Relaxed crystal structures

Mg2Ni3Sn2 (R3m), relaxed in PBEsol:
{"group": "R3m", "cell": {"a": 4.297, "c": 20.756}, "sites": [["Mg", "3a", 0, 0, 0], ["Mg", "3a", 0, 0, 0.49], ["Ni", "3a", 0, 0, 0.125], ["Ni", "3a", 0, 0, 0.6164], ["Ni", "3a", 0, 0, 0.8712], ["Sn", "3a", 0, 0, 0.2486], ["Sn", "3a", 0, 0, 0.7437]]}
